Relaxed surfaces of InSiTe3 (P-31m)

Miller indices refer to the conventional cell with roughly a = 7.1 Å, c = 7.5 Å. A slab's termination, or an adsorbate's site, needn't be the most stable one. Unless it was free, the lattice is the bulk crystal's, which may come from another functional.

A (0001) slab (4 In, 4 Si and 12 Te atoms), relaxed in r2SCAN+rVV10:
20
Lattice="6.966 0 0 -3.483 6.0327 0 0 0 25.0176" pbc="T T F"
Te 4.59 0 6.952
Te 1.188 2.058 6.952
Te -2.295 3.975 6.952
Si 0 0 7.715
In 3.483 2.011 8.861
In 0 4.022 8.861
Si 0 0 10.026
Te 2.379 0 10.78
Te -1.19 2.061 10.78
Te 2.293 3.972 10.78
Te 4.587 0 14.238
Te 1.19 2.061 14.238
Te -2.293 3.972 14.238
Si 0 0 14.992
In 3.483 2.011 16.157
In 0 4.022 16.157
Si 0 0 17.303
Te 2.376 0 18.066
Te -1.188 2.058 18.066
Te 2.295 3.975 18.066

A (0001) slab (6 In, 6 Si and 18 Te atoms), relaxed in r2SCAN+rVV10 with the first 10 atoms held:
30
Lattice="6.966 0 0 -3.483 6.0327 0 0 0 31.933" pbc="T T F"
Te 4.591 0 14.085
Te 1.188 2.057 14.085
Te -2.295 3.976 14.085
Si 0 0 14.821
In 3.483 2.011 15.967
In 0 4.022 15.967
Si 0 0 17.112
Te 2.375 0 17.848
Te -1.188 2.057 17.848
Te 2.295 3.976 17.848
Te 4.591 0 6.79
Te 1.188 2.057 6.79
Te -2.295 3.976 6.79
Si 0 0 7.556
In 3.483 2.011 8.696
In 0 4.022 8.696
Si 0 0 9.867
Te 2.38 0 10.617
Te -1.19 2.062 10.617
Te 2.293 3.971 10.617
Te 4.586 0 21.316
Te 1.19 2.062 21.316
Te -2.293 3.971 21.316
Si 0 0 22.066
In 3.483 2.011 23.237
In 0 4.022 23.237
Si 0 0 24.377
Te 2.375 0 25.143
Te -1.188 2.057 25.143
Te 2.295 3.976 25.143
